Relaxed surfaces of Be2GaCuTe4 (I-4)

Miller indices refer to the conventional cell with roughly a = 5.8 Å, c = 11.6 Å. A slab's termination, or an adsorbate's site, needn't be the most stable one. Unless it was free, the lattice is the bulk crystal's, which may come from another functional.

A (110) slab (12 Be, 6 Cu, 6 Ga and 24 Te atoms), relaxed in r2SCAN+rVV10:
48
Lattice="8.2242 0 0 0 11.5939 0 0 0 26.7215" pbc="T T F"
Te 2.417 1.461 6.698
Te 6.211 1.569 7.166
Be 4.218 0.408 7.745
Ga 0.337 0.889 8.095
Cu 1.899 2.64 9.046
Te 8.074 4.254 8.993
Te 4.121 10.069 9.147
Be 6.009 2.961 9.229
Te 3.994 4.254 9.177
Te 0.112 10.128 9.339
Cu 6.219 8.9 9.77
Be 2.109 8.992 9.767
Te 6.285 1.455 11.239
Ga 0.015 5.569 11.192
Be 4.078 5.568 11.156
Te 2.159 7.143 11.212
Te 1.96 1.362 11.326
Te 6.07 7.066 11.41
Ga 4.182 11.534 11.431
Be 8.193 11.512 11.41
Te 4.053 4.176 13.205
Be 2.071 2.761 13.338
Cu 2.04 8.59 13.318
Te 8.127 9.984 13.287
Cu 6.184 2.793 13.403
Te 0.097 4.187 13.434
Be 6.153 8.558 13.383
Te 4.171 9.973 13.517
Te 2.155 1.269 15.312
Be 0.032 5.715 15.312
Ga 4.042 5.737 15.29
Te 6.264 7.159 15.395
Te 6.065 1.346 15.509
Te 1.939 7.252 15.483
Ga 8.209 11.366 15.529
Be 4.146 11.364 15.565
Cu 2.005 3.103 16.951
Be 6.115 3.195 16.954
Te 8.112 4.331 17.383
Be 2.215 8.758 17.492
Te 4.23 10.051 17.544
Te 4.103 4.272 17.574
Cu 6.325 8.437 17.675
Te 0.15 10.051 17.728
Ga 7.887 6.686 18.626
Be 4.006 6.205 18.977
Te 2.013 7.366 19.556
Te 5.807 7.258 20.024
